Relaxed structures: I4/mmm CaO2(001) on P42/mnm MgH2(100)

6 cells of CaO2(001) on 5 of MgH2(100), with [120] along [012]; the film is strained by +2.1% and +1.7% in the plane and −1.6% along its normal. The learned potential PET-MAD placed the film on the substrate, for up to three pairs of terminations. DFT then relaxed up to 6 Å on each side of the interface, with the rest of the substrate held and the rest of the film rigid, and the same atoms of each slab alone.

The interface (36 Ca, 90 H, 45 Mg and 72 O atoms), relaxed in r2SCAN+rVV10:
243
Lattice="-5.9754 4.4675 0 -2.9877 -8.9351 0 0 0 53.76" pbc="T T F"
H -7.473 -3.81 7.429
H -4.485 -3.81 7.429
H -1.498 -3.81 7.429
H -4.485 0.658 7.429
H -1.498 0.658 7.429
Mg -2.99 -8.831 8.396
Mg -5.978 -4.363 8.396
Mg -2.99 -4.363 8.396
Mg -5.978 0.104 8.396
Mg -2.99 0.104 8.396
H -7.471 -5.448 9.229
H -4.484 -5.448 9.229
H -7.471 -0.98 9.229
H -4.484 -0.98 9.229
H -1.496 -0.98 9.229
H -2.987 -7.644 9.857
H -5.975 -3.177 9.857
H -2.987 -3.177 9.857
H -5.975 1.291 9.857
H -2.987 1.291 9.857
Mg -4.48 -6.701 10.668
Mg -7.467 -2.233 10.668
Mg -4.48 -2.233 10.668
Mg -1.492 -2.233 10.668
Mg -4.48 2.234 10.668
H -5.974 -5.828 11.538
H -2.986 -5.828 11.538
H -5.974 -1.36 11.538
H -2.986 -1.36 11.538
H -5.974 3.107 11.538
H -7.468 -3.59 12.038
H -4.481 -3.59 12.038
H -1.493 -3.59 12.038
H -4.481 0.877 12.038
H -1.493 0.877 12.038
Mg -5.975 -4.467 12.889
Mg -2.988 -4.467 12.889
Mg -5.975 0 12.889
Mg -2.988 0 12.889
Mg 0 0 12.889
H -7.469 -5.34 13.761
H -4.482 -5.34 13.761
H -7.469 -0.872 13.761
H -4.482 -0.872 13.761
H -1.494 -0.872 13.761
H -2.988 -7.573 14.251
H -5.975 -3.106 14.251
H -2.988 -3.106 14.251
H -5.975 1.362 14.251
H -2.988 1.362 14.251
Mg -4.482 -6.701 15.123
Mg -7.469 -2.234 15.123
Mg -4.482 -2.234 15.123
Mg -1.494 -2.234 15.123
Mg -4.481 2.234 15.123
H -5.975 -5.829 15.995
H -2.988 -5.829 15.995
H -5.975 -1.362 15.995
H -2.988 -1.362 15.995
H -5.975 3.106 15.995
H -7.469 -3.595 16.485
H -4.481 -3.595 16.485
H -1.494 -3.595 16.485
H -4.482 0.872 16.485
H -1.494 0.872 16.485
Mg -5.975 -4.467 17.357
Mg -2.988 -4.467 17.357
Mg -5.975 0 17.357
Mg -2.988 0 17.357
Mg 0 0 17.357
H -7.469 -5.34 18.229
H -4.482 -5.34 18.229
H -7.469 -0.872 18.229
H -4.482 -0.872 18.229
H -1.494 -0.872 18.229
H -2.988 -7.573 18.718
H -5.975 -3.106 18.718
H -2.988 -3.106 18.718
H -5.975 1.362 18.718
H -2.988 1.362 18.718
Mg -4.482 -6.701 19.59
Mg -7.469 -2.234 19.59
Mg -4.482 -2.234 19.59
Mg -1.494 -2.234 19.59
Mg -4.481 2.234 19.59
H -5.975 -5.829 20.462
H -2.988 -5.829 20.462
H -5.975 -1.362 20.462
H -2.988 -1.362 20.462
H -5.975 3.106 20.462
H -7.469 -3.595 20.952
H -4.481 -3.595 20.952
H -1.494 -3.595 20.952
H -4.482 0.872 20.952
H -1.494 0.872 20.952
Mg -5.981 -4.48 21.848
Mg -2.994 -4.453 21.819
Mg -5.97 0.012 21.811
Mg -2.987 -0.019 21.82
Mg -5.959 4.43 21.833
H -4.468 -5.39 22.637
H -7.463 -5.407 22.691
H -7.459 -0.858 22.678
H -4.501 -0.879 22.682
H -1.489 -0.91 22.666
H -2.925 -7.618 23.21
H -3.025 -3.098 23.209
H -3.026 1.268 23.233
H -5.943 -3.104 23.268
H -5.968 1.296 23.25
Mg -4.465 -6.762 23.965
Mg -7.432 -2.158 24.049
Mg -1.514 -2.241 24.077
Mg -4.443 -2.12 24.126
Mg -4.503 2.134 24.159
H -5.943 -5.8 24.659
H -2.991 -5.775 24.808
H -5.991 3.18 24.776
H -2.931 -1.169 24.904
H -5.955 -1.289 25.054
H -1.461 1.001 25.449
H -4.495 -3.471 25.498
H -1.589 -3.423 25.512
H -7.405 -3.331 25.562
H -4.524 0.898 25.869
Mg -5.94 -4.609 26.03
Mg -8.858 -4.483 26.111
Mg -2.991 -4.496 26.161
Mg -2.841 0.062 26.523
H -7.394 -5.453 26.711
Mg -5.789 -0.451 26.787
H -4.543 -5.442 26.975
H -4.072 -1.316 27.144
H -7.618 -0.575 27.298
H -1.165 -0.379 27.381
O -3.307 0.907 28.449
O -3.011 -6.733 28.936
O -7.234 -4.952 28.881
O -4.22 -3.558 28.914
O -6.093 -0.703 28.903
O -1.115 -2.099 28.962
Ca -5.199 -6.002 29.179
Ca -3.317 -1.474 29.38
Ca -2.216 -4.628 29.642
Ca -0.381 0.022 29.66
Ca -6.354 -2.974 29.788
O -2.665 0.726 29.803
Ca -5.125 1.418 29.793
O -5.368 -0.859 30.225
O -2.523 -6.832 30.347
O -7.26 -5.36 30.337
O -4.395 -4.107 30.303
O -1.414 -2.554 30.362
O -4.965 -5.887 32.058
O -1.928 -4.371 32.068
O -6.659 -2.916 32.088
O -3.661 -1.442 32.059
O -0.747 0.001 32.066
O -4.909 1.605 32.082
Ca -2.844 -6.771 32.752
Ca -7.161 -5.234 32.775
Ca -4.192 -3.77 32.769
Ca -1.232 -2.266 32.779
Ca -5.784 -0.833 32.837
Ca -2.805 0.661 32.922
O -4.956 -6.125 33.529
O -1.968 -4.636 33.529
O -6.45 -3.147 33.529
O -3.462 -1.658 33.529
O -0.475 -0.169 33.529
O -4.956 1.321 33.529
O -2.714 -6.871 35.296
O -7.196 -5.381 35.296
O -4.208 -3.892 35.296
O -1.22 -2.403 35.296
O -5.702 -0.914 35.296
O -2.714 0.575 35.296
Ca -4.955 -6.126 36.046
Ca -1.967 -4.637 36.046
Ca -6.449 -3.148 36.046
Ca -3.461 -1.658 36.046
Ca -0.473 -0.169 36.046
Ca -4.955 1.32 36.046
O -2.715 -6.87 36.795
O -7.197 -5.381 36.795
O -4.209 -3.891 36.795
O -1.222 -2.402 36.795
O -5.703 -0.913 36.795
O -2.715 0.576 36.795
O -4.955 -6.126 38.562
O -1.967 -4.637 38.562
O -6.449 -3.148 38.562
O -3.461 -1.658 38.562
O -0.474 -0.169 38.562
O -4.955 1.32 38.562
Ca -2.714 -6.871 39.311
Ca -7.196 -5.381 39.311
Ca -4.208 -3.892 39.311
Ca -1.22 -2.403 39.311
Ca -5.702 -0.914 39.311
Ca -2.714 0.575 39.311
O -4.956 -6.125 40.06
O -1.968 -4.636 40.06
O -6.45 -3.147 40.06
O -3.462 -1.658 40.06
O -0.475 -0.169 40.06
O -4.956 1.321 40.06
O -2.714 -6.871 41.827
O -7.196 -5.381 41.827
O -4.208 -3.892 41.827
O -1.22 -2.403 41.827
O -5.702 -0.914 41.827
O -2.714 0.575 41.827
Ca -5.081 -6.081 42.542
Ca -2.093 -4.592 42.542
Ca -6.575 -3.103 42.542
Ca -3.587 -1.614 42.542
Ca -0.6 -0.125 42.542
Ca -5.081 1.364 42.542
O -2.984 -6.764 43.292
O -7.466 -5.274 43.292
O -4.478 -3.785 43.292
O -1.491 -2.296 43.292
O -5.972 -0.807 43.292
O -2.984 0.682 43.292
O -5.036 -6.085 45.082
O -2.048 -4.596 45.082
O -6.53 -3.107 45.082
O -3.542 -1.618 45.082
O -0.554 -0.129 45.082
O -5.036 1.361 45.082
Ca -2.821 -6.834 45.759
Ca -7.303 -5.345 45.759
Ca -4.315 -3.856 45.759
Ca -1.327 -2.367 45.759
Ca -5.809 -0.877 45.759
Ca -2.821 0.612 45.759
O -5.101 -6.088 46.586
O -2.113 -4.598 46.586
O -6.594 -3.109 46.586
O -3.607 -1.62 46.586
O -0.619 -0.131 46.586
O -5.101 1.358 46.586

The strained slab of I4/mmm CaO2(001) alone (36 Ca and 72 O atoms), relaxed in r2SCAN+rVV10:
108
Lattice="-5.9754 4.4675 0 -2.9877 -8.9351 0 0 0 30.72" pbc="T T F"
O -2.761 -6.649 6.529
O -6.871 -4.978 6.524
O -3.884 -3.489 6.524
O -0.896 -2 6.524
O -5.747 -0.693 6.53
O -2.76 0.797 6.529
Ca -4.895 -6.04 7.277
Ca -1.908 -4.551 7.277
Ca -6.073 -2.909 7.284
Ca -3.086 -1.42 7.283
Ca -0.098 0.069 7.283
Ca -4.895 1.406 7.278
O -2.262 -6.753 7.944
O -7.079 -5.427 7.944
O -4.09 -3.938 7.944
O -1.103 -2.449 7.944
O -5.249 -0.797 7.944
O -2.262 0.692 7.944
O -4.657 -5.758 9.7
O -1.669 -4.269 9.7
O -6.45 -2.929 9.703
O -3.462 -1.439 9.703
O -0.475 0.05 9.703
O -4.656 1.688 9.699
Ca -2.569 -6.751 10.423
Ca -6.891 -5.187 10.431
Ca -3.903 -3.698 10.431
Ca -0.916 -2.208 10.431
Ca -5.557 -0.795 10.424
Ca -2.569 0.695 10.423
O -4.669 -6.075 11.152
O -1.681 -4.586 11.152
O -6.163 -3.096 11.152
O -3.175 -1.607 11.152
O -0.187 -0.118 11.152
O -4.669 1.371 11.152
O -2.427 -6.82 12.919
O -6.908 -5.331 12.919
O -3.921 -3.842 12.919
O -0.933 -2.353 12.919
O -5.415 -0.863 12.919
O -2.427 0.626 12.919
Ca -4.668 -6.076 13.668
Ca -1.68 -4.586 13.668
Ca -6.161 -3.097 13.668
Ca -3.174 -1.608 13.668
Ca -0.186 -0.119 13.668
Ca -4.668 1.37 13.668
O -2.428 -6.819 14.417
O -6.91 -5.33 14.417
O -3.922 -3.841 14.417
O -0.934 -2.352 14.417
O -5.416 -0.863 14.417
O -2.428 0.626 14.417
O -4.668 -6.076 16.184
O -1.68 -4.586 16.184
O -6.162 -3.097 16.184
O -3.174 -1.608 16.184
O -0.186 -0.119 16.184
O -4.668 1.37 16.184
Ca -2.427 -6.82 16.934
Ca -6.908 -5.331 16.934
Ca -3.921 -3.842 16.934
Ca -0.933 -2.353 16.934
Ca -5.414 -0.863 16.934
Ca -2.427 0.626 16.934
O -4.669 -6.075 17.683
O -1.681 -4.586 17.683
O -6.163 -3.096 17.683
O -3.175 -1.607 17.683
O -0.187 -0.118 17.683
O -4.669 1.371 17.683
O -2.427 -6.82 19.45
O -6.908 -5.331 19.45
O -3.921 -3.842 19.45
O -0.933 -2.353 19.45
O -5.415 -0.863 19.45
O -2.427 0.626 19.45
Ca -4.794 -6.031 20.165
Ca -1.806 -4.542 20.165
Ca -6.288 -3.053 20.165
Ca -3.3 -1.564 20.165
Ca -0.312 -0.074 20.165
Ca -4.794 1.415 20.165
O -2.697 -6.713 20.914
O -7.179 -5.224 20.914
O -4.191 -3.735 20.914
O -1.203 -2.246 20.914
O -5.685 -0.757 20.914
O -2.697 0.733 20.914
O -4.748 -6.035 22.705
O -1.761 -4.546 22.705
O -6.242 -3.057 22.705
O -3.255 -1.567 22.705
O -0.267 -0.078 22.705
O -4.748 1.411 22.705
Ca -2.534 -6.784 23.381
Ca -7.015 -5.295 23.381
Ca -4.028 -3.805 23.381
Ca -1.04 -2.316 23.381
Ca -5.522 -0.827 23.381
Ca -2.534 0.662 23.381
O -4.813 -6.037 24.209
O -1.826 -4.548 24.209
O -6.307 -3.059 24.209
O -3.32 -1.57 24.209
O -0.332 -0.081 24.209
O -4.813 1.409 24.209
